Relaxed structures from a DFT study of an O vacancy in amorphous Ga-Zn oxide (Ga:Zn = 5:1)

They can include metastable forms and reference structures, such as a clean host or a free molecule. Learned potentials proposed many of the starting structures, and made any amorphous part.

A periodic cell (Ga60O101Zn12, charge +2), relaxed in HSE06:
173
Lattice="12.8936 0 0 0 12.8936 0 0 0 12.8936" pbc="T T T"
O 5.789 0.375 0.024
O 3.575 5.592 0.002
O 0.823 0.191 0.059
O 3.547 11.877 0.111
O 9.265 1.135 0.162
Ga 7.402 1.272 0.23
O 11.941 2.475 0.189
O 2.094 2.946 0.225
Zn 7.253 7.566 0.315
Ga 12.413 9.865 0.256
O 0.56 5.758 0.487
O 12.075 8.078 0.469
Ga 2.09 4.724 0.607
Ga 5.285 5.141 0.558
O 3.418 8.825 0.596
Zn 9.999 12.342 0.814
O 11.548 11.245 1.011
O 8.097 9.261 1.132
O 0.974 10.333 1.328
O 8.474 4.119 1.359
O 5.98 6.677 1.386
Ga 4.597 12.693 1.364
O 10.697 6.345 1.571
O 5.443 3.79 1.698
Ga 0.238 12.114 1.745
Ga 12.787 6.967 1.777
Ga 12.13 2.291 1.998
Ga 2.319 9.225 1.96
O 7.235 1.504 2.077
Zn 2.814 2.565 2.136
O 11.627 0.517 2.268
Ga 7.073 3.353 2.319
Ga 9.898 4.744 2.281
O 8.782 11.903 2.295
O 2.363 4.55 2.42
O 3.872 1.032 2.518
O 1.6 7.507 2.459
O 0.922 2.238 2.746
Ga 8.484 10.122 2.729
O 11.242 3.63 2.849
O 5.381 11.824 2.77
Ga 5.769 6.906 3.148
Ga 7.949 0.303 3.304
Ga 10.323 7.29 3.298
Ga 2.496 6.077 3.362
O 3.211 9.804 3.393
O 12.147 7.251 3.546
Zn 5.073 10.095 3.494
O 1.072 12.33 3.468
O 9.669 8.924 3.578
O 6.165 8.584 3.75
O 9.477 5.77 3.764
O 4.21 6.228 3.87
Ga 4.829 0.32 4.048
Ga 11.024 0.288 3.987
O 7.461 3.547 4.08
Ga 0.986 1.12 4.2
O 9.403 1.164 4.18
O 8.016 10.57 4.461
Zn 2.329 10.941 4.644
O 6.713 0.15 4.665
Zn 11.902 3.439 4.68
O 6.558 6.2 4.658
Ga 0.513 7.917 4.747
O 0.616 9.756 4.687
O 4.752 2.097 4.82
O 12.164 1.449 4.909
O 1.626 6.455 4.945
Zn 8.189 5.196 5.045
O 10.972 11.737 5.042
Ga 6.378 2.73 5.301
O 3.752 12.296 5.257
Ga 9.185 9.457 5.487
Ga 4.866 5.595 5.56
Ga 6.484 8.108 5.588
Ga 12.109 10.447 5.617
O 1.876 1.895 5.658
Ga 9.407 2.148 5.764
O 10.324 3.703 5.884
Ga 7.182 11.535 5.9
O 3.185 4.541 6.008
Ga 3.567 2.734 6.124
O 12.818 4.427 6.055
O 10.941 9.061 6.077
O 5.992 10.002 6.055
O 8.243 7.974 6.164
O 7.725 2.388 6.439
O 5.651 4.088 6.41
Ga 1.518 5.274 6.416
O 3.055 9.782 6.45
O 5.124 7.145 6.559
O 0.429 7.923 6.664
O 8.727 10.763 6.834
O 8.168 5.293 6.963
Ga 3.748 12.746 7.047
Zn 11.116 12.701 6.986
Ga 11.315 4.682 7.122
O 9.697 1.001 7.185
O 10.728 6.447 7.199
Ga 1.147 1.472 7.33
Ga 4.671 9.932 7.324
O 12.352 11.231 7.279
O 6.848 12.769 7.312
Ga 1.961 8.698 7.374
O 4.029 1.614 7.518
Ga 11.657 8.019 7.465
O 1.934 12.67 7.487
Ga 8.919 6.786 7.72
Ga 6.891 4.339 7.834
O 12.362 1.117 7.976
Ga 8.017 1.241 7.959
O 2.853 7.307 8.107
O 1.142 5.339 8.218
O 4.608 11.577 8.173
Ga 4.725 7.04 8.432
Ga 0.865 11.515 8.406
O 1.786 2.701 8.529
Ga 8.588 10.091 8.498
O 5.311 8.775 8.647
O 8.925 8.328 8.822
O 1.48 9.827 8.774
O 7.304 2.846 8.866
O 11.605 4.193 8.922
O 5.998 5.628 8.861
Ga 6.277 12.204 8.984
O 11.934 8.449 9.177
Ga 0.568 3.819 9.379
O 7.093 10.607 9.412
Zn 3.436 1.957 9.46
O 9.037 5.838 9.475
Ga 2.11 6.257 9.509
O 8.065 0.324 9.61
O 9.99 10.863 9.554
Ga 12.314 0.907 9.794
O 5.525 0.657 10.013
O 0.504 12.323 10.042
O 3.859 6.179 10.075
O 4.758 3.211 10.245
Ga 10.434 4.937 10.191
Ga 6.371 2.269 10.346
Ga 10.936 9.443 10.286
Ga 5.835 9.473 10.341
Ga 5.165 4.962 10.411
Ga 1.036 9.294 10.467
Ga 9.373 12.366 10.512
Zn 8.454 7.345 10.559
O 10.734 0.762 10.736
O 0.178 2.339 10.659
O 1.208 4.952 10.725
O 3.013 0.597 10.897
O 1.391 7.519 10.861
O 4.406 8.639 11.161
O 5.143 11.021 11.162
O 11.344 6.176 11.34
O 12.414 9.941 11.31
O 9.811 3.729 11.409
O 7.219 8.708 11.449
O 2.124 10.478 11.382
Ga 1.771 12.274 11.546
Ga 4.65 12.767 11.485
Ga 0.236 6.232 11.619
O 9.934 8.747 11.706
O 7.21 2.622 11.916
O 6.234 5.27 11.873
Ga 10.399 2.133 12.026
Zn 3.579 7.319 12.142
O 8.919 11.545 12.097
Ga 3.78 10.109 12.182
Zn 8.115 4.462 12.265
Ga 8.473 9.826 12.301
Ga 0.739 2.005 12.391
O 8.704 6.485 12.422
Ga 10.435 7.127 12.705

A periodic cell (Ga60O101Zn12), relaxed in r2SCAN:
173
Lattice="12.8936 0 0 0 12.8936 0 0 0 12.8936" pbc="T T T"
O 5.944 0.12 0.002
O 11.93 2.578 0.101
O 2.083 2.904 0.149
O 9.323 1.117 0.177
Ga 7.459 1.182 0.228
O 3.743 11.614 0.163
O 0.538 5.041 0.263
Zn 7.2 7.602 0.316
O 1.072 0.002 0.4
O 0.18 7.572 0.468
O 3.401 8.649 0.609
Ga 12.241 9.373 0.624
O 3.725 5.428 0.697
Ga 5.512 4.845 0.819
Zn 10.098 12.319 0.825
Ga 2.193 4.522 1.017
O 11.533 11.093 1.035
O 10.655 8.383 1.248
O 7.871 9.379 1.159
Zn 2.268 1.309 1.323
O 8.593 3.994 1.313
O 11.068 5.846 1.328
O 6.047 6.603 1.392
Ga 4.831 12.363 1.405
O 0.851 10.113 1.553
Ga 0.195 11.9 1.756
Ga 12.161 2.235 1.882
Ga 12.854 6.309 1.851
O 7.151 1.558 2.035
Ga 2.438 9.302 2.001
O 11.589 0.489 2.217
Ga 7.028 3.451 2.204
O 3.851 0.772 2.31
Ga 9.975 4.692 2.257
O 8.785 11.985 2.27
O 0.983 2.234 2.616
O 1.426 5.24 2.576
Ga 8.466 10.208 2.715
O 11.249 3.495 2.873
O 5.737 11.894 2.923
Ga 10.456 7.562 2.982
Ga 5.758 6.857 3.121
O 1.939 7.932 3.131
O 3.394 10.382 3.115
Ga 7.867 0.34 3.27
O 9.495 5.999 3.503
O 12.243 7.227 3.48
O 1.008 12.399 3.477
Ga 2.545 6.275 3.588
O 4.28 5.832 3.735
O 9.581 9.027 3.668
O 5.989 8.537 3.788
Zn 5.132 10.252 3.894
Ga 11.007 0.333 3.957
Ga 4.753 0.385 3.966
O 7.435 3.556 4.008
Ga 0.974 1.214 4.162
O 9.37 1.185 4.17
Zn 2.223 11.101 4.441
O 7.969 10.745 4.457
O 6.612 6.166 4.618
Ga 0.666 8.035 4.623
O 6.7 0.483 4.73
O 4.68 2.151 4.687
Zn 11.929 3.491 4.65
O 0.631 9.898 4.734
O 12.155 1.513 4.886
Zn 8.329 5.221 4.92
O 10.999 11.833 5.104
Ga 6.441 2.519 5.188
O 1.742 6.553 5.213
O 3.749 12.306 5.222
Ga 4.915 5.432 5.495
Ga 6.501 7.993 5.513
Ga 9.155 9.537 5.479
O 1.885 1.865 5.663
Ga 9.412 2.216 5.717
O 10.224 3.864 5.737
Ga 12.119 10.508 5.69
O 5.909 10.125 5.917
Ga 7.18 11.629 5.927
O 3.18 4.495 6.033
Ga 3.613 2.707 6.123
O 12.796 4.415 6.091
O 10.898 9.171 6.123
O 8.195 8.057 6.176
O 5.629 3.94 6.356
O 5.081 7.067 6.421
O 7.757 2.509 6.466
Ga 1.526 5.238 6.463
O 3.091 9.615 6.503
O 0.422 8.047 6.678
O 8.031 5.388 6.918
O 8.691 10.823 6.856
Ga 11.225 4.786 7.034
Ga 3.751 12.716 7.026
Zn 11.143 12.769 7.002
O 10.668 6.542 7.143
O 9.733 1.102 7.17
Ga 1.172 1.428 7.341
Ga 4.693 9.921 7.296
O 6.842 12.848 7.318
O 12.347 11.273 7.37
O 4.046 1.573 7.52
Ga 11.648 8.101 7.459
Ga 1.977 8.608 7.499
O 1.958 12.627 7.564
Ga 8.866 6.827 7.715
Ga 6.84 4.286 7.771
O 12.387 1.123 8.018
Ga 8.051 1.301 7.966
O 4.643 11.559 8.137
O 1.174 5.354 8.258
Ga 4.797 7.03 8.255
O 2.96 7.247 8.337
O 1.798 2.689 8.521
Ga 8.627 10.117 8.52
Ga 0.879 11.466 8.498
O 5.436 8.726 8.555
O 11.494 4.277 8.806
O 8.883 8.346 8.808
O 7.27 2.857 8.89
O 5.725 5.528 8.86
O 1.499 9.785 8.889
Ga 6.298 12.183 8.982
Ga 0.444 3.826 9.197
O 11.906 8.521 9.179
O 7.11 10.597 9.432
Zn 3.394 1.851 9.517
O 8.986 5.867 9.468
O 8.089 0.327 9.59
O 10.031 10.871 9.581
Ga 2.109 6.168 9.664
Ga 12.325 0.899 9.853
O 5.525 0.573 10.056
Ga 10.439 5.028 10.192
O 0.479 12.292 10.151
O 4.725 3.094 10.257
Ga 5.843 9.361 10.319
Ga 6.355 2.202 10.365
Ga 10.936 9.428 10.387
O 0.001 2.482 10.533
Ga 5.045 4.861 10.52
Ga 9.375 12.355 10.535
Zn 8.511 7.382 10.596
Ga 0.956 9.24 10.595
O 10.722 0.752 10.743
O 0.879 4.831 10.733
O 3.531 5.804 10.743
O 1.311 7.449 10.779
O 3.036 0.476 10.988
O 4.979 10.867 10.962
O 4.474 8.394 11.181
O 9.781 3.737 11.324
O 11.3 6.271 11.364
O 7.2 8.693 11.473
O 2.072 10.423 11.48
Ga 4.674 12.593 11.516
O 9.799 8.674 11.624
O 12.34 9.655 11.588
Ga 1.72 12.242 11.682
Ga 0.205 6.375 11.837
O 7.214 2.543 11.925
Ga 10.383 2.16 11.999
O 6.165 5.13 11.955
Ga 0.532 3.369 12.083
Ga 3.75 9.891 12.127
O 8.912 11.547 12.12
Zn 8.117 4.432 12.269
Zn 3.769 7.037 12.365
Ga 8.472 9.82 12.352
O 8.63 6.43 12.497
Ga 10.347 7.035 12.847

A periodic cell (Ga60O101Zn12), relaxed in HSE06:
173
Lattice="12.8936 0 0 0 12.8936 0 0 0 12.8936" pbc="T T T"
O 9.327 1.12 0.146
O 11.941 2.569 0.106
Ga 7.472 1.222 0.183
O 2.081 2.914 0.158
O 3.79 11.631 0.157
O 0.541 5.043 0.258
Zn 7.211 7.623 0.345
O 1.095 12.887 0.402
O 0.173 7.575 0.469
O 3.356 8.66 0.618
Ga 12.221 9.383 0.624
O 3.727 5.426 0.693
Ga 5.517 4.873 0.818
Zn 10.071 12.327 0.833
Ga 2.193 4.533 1.012
O 11.524 11.114 1.004
O 10.661 8.383 1.248
O 7.892 9.408 1.182
Zn 2.267 1.319 1.336
O 8.608 4.019 1.305
O 11.077 5.858 1.336
O 6.033 6.634 1.409
Ga 4.871 12.425 1.372
O 0.805 10.113 1.569
Ga 0.18 11.912 1.743
Ga 12.154 2.24 1.89
Ga 12.856 6.326 1.856
O 7.175 1.6 1.974
Ga 2.381 9.292 1.997
O 11.583 0.495 2.22
Ga 7.041 3.481 2.184
O 3.885 0.805 2.289
Ga 9.981 4.705 2.26
O 8.796 12.007 2.329
O 0.973 2.235 2.621
O 1.426 5.256 2.561
Ga 8.473 10.234 2.745
O 11.248 3.506 2.871
O 5.751 11.89 2.876
Ga 10.464 7.57 2.978
Ga 5.74 6.866 3.141
O 1.929 7.932 3.148
O 3.344 10.387 3.079
Ga 7.851 0.408 3.249
O 9.497 6.018 3.493
O 12.244 7.243 3.48
O 0.998 12.412 3.461
Ga 2.527 6.275 3.6
O 9.599 9.043 3.661
Zn 5.128 10.224 3.655
O 4.262 5.851 3.753
O 5.956 8.546 3.806
Ga 10.982 0.337 3.951
Ga 4.762 0.439 3.953
O 7.424 3.609 3.985
Ga 0.951 1.216 4.163
O 9.358 1.204 4.16
Zn 2.222 11.13 4.421
O 7.951 10.702 4.502
O 6.609 0.664 4.591
O 6.582 6.2 4.637
Ga 0.663 8.043 4.636
O 4.603 2.225 4.658
Zn 11.916 3.488 4.659
O 0.648 9.903 4.767
O 12.135 1.513 4.872
Zn 8.297 5.276 4.91
Ga 6.4 2.56 5.13
O 11.016 11.842 5.101
O 1.713 6.542 5.211
O 3.766 12.322 5.194
Ga 4.9 5.451 5.51
Ga 9.192 9.447 5.482
Ga 6.471 8.044 5.559
O 1.851 1.858 5.671
Ga 9.379 2.239 5.699
O 10.229 3.857 5.745
Ga 12.122 10.514 5.699
Ga 7.226 11.404 6.049
Ga 3.574 2.715 6.108
O 12.79 4.42 6.097
O 3.166 4.507 6.063
O 8.212 7.991 6.146
O 10.944 9.131 6.091
O 5.98 9.959 6.073
O 5.622 3.957 6.341
O 7.718 2.487 6.428
Ga 1.512 5.242 6.474
O 5.075 7.065 6.457
O 3.095 9.616 6.57
O 0.436 8.033 6.693
O 8.038 5.357 6.924
O 8.771 10.712 6.891
Ga 11.223 4.77 7.04
Ga 3.75 12.706 6.998
Zn 11.16 12.802 6.972
O 9.732 1.121 7.138
O 10.665 6.522 7.155
O 6.883 12.771 7.244
Ga 1.186 1.411 7.356
Ga 11.658 8.07 7.449
Ga 4.684 9.882 7.378
O 12.342 11.279 7.373
O 4.013 1.568 7.495
Ga 1.97 8.602 7.532
O 1.963 12.609 7.565
Ga 6.83 4.261 7.749
Ga 8.865 6.786 7.731
Ga 8.048 1.277 7.911
O 12.399 1.112 8.025
O 4.67 11.57 8.105
O 1.178 5.341 8.271
Ga 4.783 6.998 8.282
O 2.948 7.236 8.355
O 1.785 2.673 8.54
Ga 0.87 11.463 8.502
O 5.391 8.687 8.639
Ga 8.643 10.065 8.571
O 7.261 2.819 8.847
O 11.503 4.27 8.81
O 8.807 8.291 8.824
O 5.724 5.498 8.862
O 1.459 9.777 8.913
Ga 6.321 12.175 8.954
Ga 0.445 3.823 9.207
O 11.853 8.483 9.169
O 7.1 10.576 9.405
O 8.104 0.278 9.521
Zn 3.397 1.859 9.505
O 8.996 5.841 9.484
O 10.028 10.838 9.614
Ga 2.104 6.157 9.678
Ga 12.331 0.901 9.857
O 5.553 0.566 10.026
Ga 10.453 5.018 10.194
O 0.497 12.306 10.153
Ga 6.354 2.204 10.331
O 4.729 3.093 10.256
Ga 5.859 9.358 10.357
Ga 10.962 9.412 10.401
O 12.883 2.486 10.545
Ga 5.049 4.857 10.527
Ga 9.376 12.349 10.526
Zn 8.518 7.367 10.616
Ga 0.998 9.243 10.638
O 10.719 0.748 10.726
O 0.888 4.827 10.739
O 3.551 5.827 10.731
O 1.308 7.444 10.789
O 4.978 10.87 10.943
O 3.058 0.478 10.981
O 9.806 3.735 11.332
O 4.521 8.412 11.273
O 11.302 6.263 11.373
O 7.225 8.714 11.499
O 2.099 10.44 11.494
Ga 4.694 12.593 11.486
O 9.818 8.677 11.639
O 12.361 9.649 11.588
Ga 1.742 12.257 11.677
Ga 0.202 6.375 11.845
O 7.238 2.557 11.867
Ga 10.405 2.156 11.989
O 6.166 5.136 11.957
Ga 0.535 3.37 12.091
O 8.904 11.553 12.113
Ga 3.771 9.909 12.161
Zn 8.13 4.44 12.261
Zn 3.766 7.044 12.387
Ga 8.498 9.823 12.371
O 8.633 6.447 12.509
O 5.962 0.158 12.852
Ga 10.355 7.031 12.851

A periodic cell (Ga60O101Zn12), relaxed in r2SCAN:
173
Lattice="12.8936 0 0 0 12.8936 0 0 0 12.8936" pbc="T T T"
O 9.286 1.08 0.237
Ga 7.445 1.346 0.224
O 11.898 2.344 0.239
O 0.489 4.855 0.153
O 3.543 5.582 0.164
O 3.776 11.824 0.195
O 2.129 2.805 0.337
O 0.294 7.473 0.442
Zn 7.235 7.602 0.38
O 1.099 0.058 0.493
Ga 5.329 5.107 0.49
Ga 12.324 9.354 0.595
O 3.477 8.845 0.694
Zn 10.115 12.262 0.777
Ga 2.226 4.555 0.88
O 11.596 11.075 0.946
O 8.017 9.318 1.137
O 10.776 8.342 1.181
O 11.055 5.76 1.344
O 5.933 6.667 1.347
Ga 5.027 12.496 1.359
Zn 2.303 1.234 1.607
O 5.496 3.712 1.557
O 8.4 4.029 1.575
O 0.884 10.107 1.569
Ga 12.835 6.247 1.806
Ga 0.202 11.886 1.805
O 7.141 1.423 2.047
Ga 12.082 2.127 2.048
Ga 2.503 9.43 2.104
O 11.575 0.367 2.288
O 6.295 11.559 2.285
Ga 9.918 4.687 2.359
O 1.503 5.326 2.413
O 3.985 0.635 2.486
O 9.116 11.932 2.502
Ga 6.952 3.263 2.567
Ga 8.555 10.161 2.69
O 0.891 2.162 2.801
Ga 10.543 7.605 2.928
O 11.151 3.426 2.964
Ga 5.76 6.703 3.126
Ga 7.622 0.019 3.157
O 2.038 8.063 3.248
O 3.52 10.501 3.192
Zn 5.392 10.171 3.293
O 12.302 7.233 3.4
O 9.543 6.116 3.518
O 1.122 12.338 3.488
Ga 2.492 6.335 3.575
O 9.751 9.082 3.643
Ga 10.619 0.044 3.828
O 4.194 5.848 3.752
O 5.894 8.399 3.795
O 9.125 1.09 4.136
Ga 4.604 0.445 4.218
Ga 0.836 1.056 4.311
O 7.795 10.495 4.385
O 6.577 5.769 4.458
Ga 0.632 8.081 4.597
Zn 2.316 10.999 4.647
O 6.414 12.866 4.596
Zn 11.883 3.261 4.748
O 0.554 9.937 4.728
O 4.629 2.191 4.798
Ga 6.381 2.961 4.898
O 11.962 1.24 4.969
Zn 8.396 6.055 5.069
O 1.548 6.473 5.123
O 10.79 11.66 5.085
Ga 9.131 9.474 5.428
O 3.607 12.38 5.417
Ga 4.852 5.503 5.506
Ga 9.291 2.164 5.629
Ga 6.327 8.28 5.603
O 1.792 1.874 5.736
Ga 12.03 10.485 5.733
O 10.246 3.714 5.795
O 8.117 7.923 5.883
Ga 7.044 11.511 5.88
O 12.788 4.237 6.141
O 3.139 4.544 6.109
O 5.826 10.033 6.082
O 7.588 2.473 6.24
Ga 3.57 2.756 6.195
O 10.82 9.137 6.216
O 5.592 4.017 6.318
Ga 1.441 5.221 6.433
O 5.105 7.09 6.449
O 2.941 9.854 6.521
O 0.347 8.114 6.605
Zn 11.28 0.141 6.758
O 8.545 10.676 6.799
O 8.19 5.321 6.897
O 9.651 1.082 7.091
Ga 11.223 4.63 7.086
O 10.663 6.409 7.157
Ga 3.712 12.777 7.212
O 12.373 11.455 7.282
O 6.774 12.773 7.277
Ga 11.61 7.982 7.433
Ga 4.547 9.942 7.409
Ga 1.173 1.546 7.455
Ga 1.826 8.771 7.453
O 4.012 1.657 7.61
Ga 6.912 4.225 7.631
Ga 7.975 1.227 7.842
O 1.947 12.767 7.809
Ga 8.93 6.612 7.936
O 12.36 1.281 8.079
O 2.835 7.409 8.106
O 1.022 5.497 8.183
Ga 4.712 6.984 8.349
O 4.602 11.568 8.265
Ga 8.598 10.026 8.486
O 1.814 2.828 8.602
O 5.301 8.724 8.619
Ga 0.776 11.581 8.566
O 6.05 5.554 8.713
O 7.314 2.787 8.767
O 8.716 8.227 8.768
O 11.522 4.237 8.904
O 1.344 9.867 8.919
Ga 6.332 12.168 9.009
O 11.843 8.323 9.164
Ga 0.51 3.974 9.29
O 7.109 10.545 9.426
O 8.099 0.245 9.51
Ga 2.115 6.326 9.489
Zn 3.416 1.992 9.556
O 9.035 5.779 9.631
O 10.025 10.756 9.55
Ga 12.292 1.037 9.898
O 3.904 6.111 9.935
O 5.55 0.643 9.997
O 0.408 12.408 10.238
Ga 6.422 2.245 10.311
O 4.811 3.192 10.273
Ga 5.253 4.95 10.303
Ga 10.518 4.966 10.313
Ga 5.808 9.403 10.343
Ga 10.988 9.335 10.36
Ga 9.396 12.299 10.461
O 1.211 5.055 10.638
O 10.674 0.784 10.738
O 0.026 2.608 10.65
Zn 8.439 7.333 10.651
Ga 1.11 9.32 10.681
O 1.588 7.547 10.906
O 3.022 0.595 10.971
O 5.134 10.987 11.088
O 4.35 8.595 11.195
O 11.413 6.256 11.376
O 7.166 8.668 11.496
O 2.133 10.588 11.511
Ga 4.667 12.738 11.478
O 9.887 3.775 11.552
O 9.808 8.605 11.577
O 12.4 9.571 11.559
Ga 1.716 12.391 11.729
O 7.355 2.642 11.831
O 6.254 5.294 11.802
Ga 0.345 6.323 11.792
Ga 10.347 2.107 12.073
O 8.971 11.507 12.081
Ga 3.818 10.108 12.228
Ga 0.507 3.085 12.343
Zn 3.457 7.334 12.258
Ga 8.503 9.782 12.297
Zn 8.13 4.448 12.413
O 8.666 6.407 12.588
O 5.896 0.408 12.793
Ga 10.41 6.981 12.826

A periodic cell (Ga60O101Zn12), relaxed in HSE06:
173
Lattice="12.8936 0 0 0 12.8936 0 0 0 12.8936" pbc="T T T"
O 0.491 4.857 0.14
O 9.281 1.076 0.217
Ga 7.446 1.347 0.221
O 11.896 2.342 0.241
O 3.543 5.582 0.172
O 3.793 11.819 0.188
O 2.118 2.815 0.339
O 0.288 7.475 0.433
Zn 7.24 7.607 0.384
O 1.114 0.047 0.491
Ga 5.328 5.113 0.494
Ga 12.312 9.364 0.589
O 3.456 8.855 0.693
Zn 10.104 12.261 0.785
Ga 2.217 4.564 0.872
O 11.599 11.086 0.937
O 8.026 9.323 1.141
O 10.784 8.335 1.183
O 11.063 5.764 1.347
O 5.933 6.671 1.351
Ga 5.031 12.499 1.354
Zn 2.303 1.242 1.604
O 5.506 3.727 1.565
O 8.41 4.033 1.582
O 0.867 10.103 1.572
Ga 12.833 6.27 1.807
Ga 0.201 11.889 1.798
O 7.152 1.424 2.042
Ga 12.077 2.128 2.05
Ga 2.481 9.423 2.102
O 11.57 0.372 2.294
O 6.283 11.558 2.289
Ga 9.925 4.694 2.361
O 1.497 5.34 2.4
O 3.99 0.63 2.486
O 9.102 11.931 2.504
Ga 6.959 3.264 2.564
Ga 8.552 10.164 2.697
O 0.885 2.159 2.8
Ga 10.542 7.609 2.931
O 11.152 3.431 2.96
Ga 5.745 6.709 3.125
Ga 7.623 0.023 3.158
O 2.023 8.057 3.248
O 3.5 10.484 3.187
Zn 5.37 10.165 3.277
O 12.299 7.243 3.401
O 9.55 6.119 3.517
O 1.104 12.342 3.484
Ga 2.479 6.333 3.577
O 9.747 9.082 3.641
Ga 10.631 0.067 3.843
O 4.183 5.866 3.759
O 5.877 8.4 3.797
O 9.129 1.094 4.143
Ga 4.614 0.444 4.215
Ga 0.827 1.057 4.304
O 6.566 5.771 4.447
O 7.799 10.491 4.39
Ga 0.63 8.082 4.602
Zn 2.308 11.008 4.635
O 6.417 12.853 4.593
Zn 11.875 3.271 4.748
O 0.553 9.934 4.747
O 4.636 2.184 4.801
Ga 6.383 2.962 4.905
O 11.962 1.252 4.96
Zn 8.381 6.063 5.066
O 1.539 6.471 5.123
O 10.809 11.68 5.089
Ga 9.124 9.46 5.427
O 3.606 12.385 5.406
Ga 4.855 5.504 5.502
Ga 9.288 2.167 5.635
Ga 6.316 8.281 5.599
O 1.781 1.864 5.736
Ga 12.025 10.488 5.738
O 10.251 3.708 5.81
O 8.103 7.923 5.863
Ga 7.052 11.5 5.882
O 12.786 4.253 6.134
O 3.137 4.53 6.089
O 5.833 10.027 6.095
O 7.589 2.473 6.242
Ga 3.554 2.743 6.175
O 10.822 9.132 6.204
O 5.598 4.025 6.315
Ga 1.447 5.215 6.426
O 5.107 7.084 6.452
O 2.948 9.855 6.547
O 0.351 8.113 6.611
Zn 11.275 0.137 6.768
O 8.546 10.655 6.8
O 8.188 5.328 6.904
O 9.653 1.092 7.093
Ga 11.231 4.633 7.087
O 10.667 6.407 7.167
Ga 3.701 12.768 7.201
O 12.364 11.447 7.292
O 6.8 12.767 7.274
Ga 11.61 7.984 7.426
Ga 4.555 9.943 7.419
Ga 1.182 1.533 7.46
Ga 1.827 8.774 7.462
O 3.981 1.65 7.595
Ga 6.91 4.229 7.632
Ga 7.982 1.227 7.846
O 1.94 12.75 7.798
Ga 8.941 6.598 7.951
O 12.371 1.265 8.084
O 2.835 7.414 8.115
O 1.054 5.477 8.179
O 4.615 11.579 8.247
Ga 4.712 6.985 8.351
Ga 8.593 10.016 8.489
O 1.803 2.81 8.615
O 5.289 8.724 8.633
Ga 0.768 11.58 8.569
O 6.046 5.551 8.715
O 7.315 2.786 8.762
O 8.698 8.216 8.761
O 11.535 4.246 8.903
O 1.324 9.864 8.925
Ga 6.34 12.171 9
O 11.817 8.325 9.156
Ga 0.518 3.975 9.291
O 7.104 10.546 9.417
O 8.111 0.243 9.507
Ga 2.12 6.326 9.491
Zn 3.421 1.996 9.556
O 9.049 5.778 9.64
O 10.014 10.748 9.555
Ga 12.301 1.04 9.902
O 3.906 6.107 9.926
O 5.569 0.64 10.001
O 0.423 12.418 10.238
Ga 6.428 2.247 10.306
O 4.822 3.193 10.262
Ga 5.253 4.952 10.303
Ga 10.525 4.959 10.315
Ga 5.814 9.405 10.349
Ga 10.987 9.337 10.36
Ga 9.4 12.296 10.462
O 1.203 5.067 10.63
O 10.684 0.778 10.736
O 0.024 2.612 10.656
Zn 8.452 7.34 10.654
Ga 1.112 9.321 10.686
O 1.584 7.549 10.904
O 3.037 0.591 10.975
O 5.123 10.985 11.074
O 4.378 8.591 11.225
O 11.41 6.249 11.381
O 9.891 3.763 11.542
O 7.177 8.679 11.498
O 2.137 10.587 11.508
Ga 4.68 12.733 11.475
O 9.815 8.608 11.581
O 12.399 9.573 11.554
Ga 1.731 12.39 11.726
O 7.351 2.638 11.829
O 6.245 5.283 11.806
Ga 0.339 6.326 11.787
Ga 10.353 2.099 12.068
O 8.98 11.499 12.075
Ga 3.82 10.108 12.226
Ga 0.499 3.089 12.347
Zn 3.451 7.343 12.276
Ga 8.511 9.78 12.301
Zn 8.136 4.445 12.416
O 8.671 6.412 12.589
O 5.904 0.402 12.793
Ga 10.414 6.976 12.83
